Relaxed structures: Mo(110) on SrHfO3(001) (orthorhombic perovskite structure)

The metal film is strained to fit the substrate, and the learned potential PET-MAD placed it. DFT then relaxed the substrate's upper half and the film's two nearest planes, with the rest of the film rigid.

The substrate's slab alone (16 Hf, 48 O and 16 Sr atoms), relaxed in r2SCAN+rVV10:
80
Lattice="5.781 8.1393 0 -5.781 8.1393 0 0 0 30.1621" pbc="T T F"
O -1.899 4.115 5.5
O -1.899 8.093 5.5
O 3.882 8.093 5.5
O -1.899 12.255 5.5
O 0.201 2.034 6.038
O 0.201 10.174 6.038
Sr -3.032 10.174 6.189
Sr 2.749 10.174 6.189
Sr -3.05 6.104 6.349
Sr 2.731 6.104 6.349
Hf -0.242 4.021 6.476
O 0.145 6.104 6.472
Hf -0.242 8.187 6.476
Hf 5.54 8.187 6.476
Hf -0.242 12.161 6.476
O 0.145 14.243 6.472
O 1.655 3.899 7.608
O -4.126 8.309 7.608
O 1.655 8.309 7.608
O 1.655 12.039 7.608
O -1.138 3.819 8.194
O -1.138 8.389 8.194
O 4.643 8.389 8.194
O -1.138 11.959 8.194
O -2.735 6.104 8.876
O 3.046 6.104 8.876
Sr 0.161 2.034 9.342
Hf 2.835 4.086 9.261
Sr -0.151 6.104 9.323
Hf -2.946 8.123 9.261
Hf 2.835 8.123 9.261
Sr 0.161 10.174 9.342
Hf 2.835 12.225 9.261
Sr -0.151 14.243 9.323
O -2.991 10.174 9.633
O 2.79 10.174 9.633
O 1.257 4.371 10.546
O -4.524 7.838 10.546
O 1.257 7.838 10.546
O 1.257 12.51 10.546
O -1.643 4.354 10.942
O -1.643 7.855 10.942
O 4.138 7.855 10.942
O -1.643 12.493 10.942
O -0.089 2.035 11.835
O -0.089 10.174 11.835
Sr -3.042 6.104 12.148
Sr 2.739 6.104 12.148
Sr -2.727 10.174 12.122
Sr 3.054 10.174 12.122
Hf -0.052 4.083 12.213
Hf -0.052 8.126 12.213
Hf 5.729 8.126 12.213
Hf -0.052 12.222 12.213
O 0.154 6.104 12.589
O 0.154 14.244 12.589
O 1.761 3.824 13.274
O -4.02 8.386 13.274
O 1.761 8.386 13.274
O 1.761 11.963 13.274
O -1.222 3.896 13.871
O -1.222 8.313 13.871
O 4.559 8.313 13.871
O -1.222 12.035 13.871
Hf 2.656 4.021 14.993
O -2.739 6.104 14.993
O 3.042 6.104 14.993
Hf -3.125 8.188 14.993
Hf 2.656 8.188 14.993
Hf 2.656 12.161 14.993
Sr -0.152 6.104 15.121
Sr -0.152 14.244 15.121
Sr -0.137 2.035 15.298
Sr -0.136 10.174 15.298
O -2.686 10.174 15.433
O 3.095 10.174 15.433
O 1.001 4.117 15.972
O -4.78 8.092 15.972
O 1.001 8.092 15.972
O 1.001 12.256 15.972

The strained film alone (56 Mo atoms), relaxed in r2SCAN+rVV10:
56
Lattice="5.781 8.1393 0 -5.781 8.1393 0 0 0 30.1621" pbc="T T F"
Mo -0.464 2.885 18.17
Mo 2.013 4.048 18.17
Mo -2.529 4.629 18.17
Mo -0.051 5.792 18.17
Mo 2.426 6.955 18.17
Mo -2.116 7.536 18.17
Mo 4.904 8.117 18.17
Mo 0.361 8.699 18.17
Mo -4.181 9.28 18.17
Mo 2.839 9.862 18.17
Mo -1.703 10.443 18.17
Mo 0.774 11.606 18.17
Mo -1.29 13.35 18.17
Mo 1.187 14.513 18.17
Mo -0.668 1.432 20.335
Mo 1.809 2.594 20.335
Mo -0.255 4.339 20.335
Mo 2.222 5.501 20.335
Mo -2.32 6.083 20.335
Mo 4.7 6.664 20.335
Mo 0.158 7.245 20.335
Mo -4.384 7.827 20.335
Mo 2.635 8.408 20.335
Mo -1.907 8.99 20.335
Mo 0.571 10.152 20.335
Mo 3.048 11.315 20.335
Mo -1.494 11.897 20.335
Mo 0.984 13.059 20.335
Mo -0.461 2.884 22.605
Mo 2.017 4.047 22.605
Mo -2.526 4.628 22.605
Mo -0.048 5.791 22.605
Mo 2.43 6.953 22.605
Mo -2.113 7.535 22.605
Mo 4.907 8.116 22.605
Mo 0.365 8.698 22.605
Mo -4.177 9.279 22.605
Mo 2.842 9.86 22.605
Mo -1.7 10.442 22.605
Mo 0.778 11.604 22.605
Mo -1.287 13.349 22.605
Mo 1.191 14.511 22.605
Mo -0.667 1.43 24.828
Mo 1.81 2.593 24.828
Mo -0.255 4.337 24.828
Mo 2.223 5.5 24.828
Mo -2.319 6.081 24.828
Mo 4.701 6.663 24.828
Mo 0.158 7.244 24.828
Mo -4.384 7.826 24.828
Mo 2.636 8.407 24.828
Mo -1.906 8.988 24.828
Mo 0.571 10.151 24.828
Mo 3.049 11.314 24.828
Mo -1.493 11.895 24.828
Mo 0.984 13.058 24.828
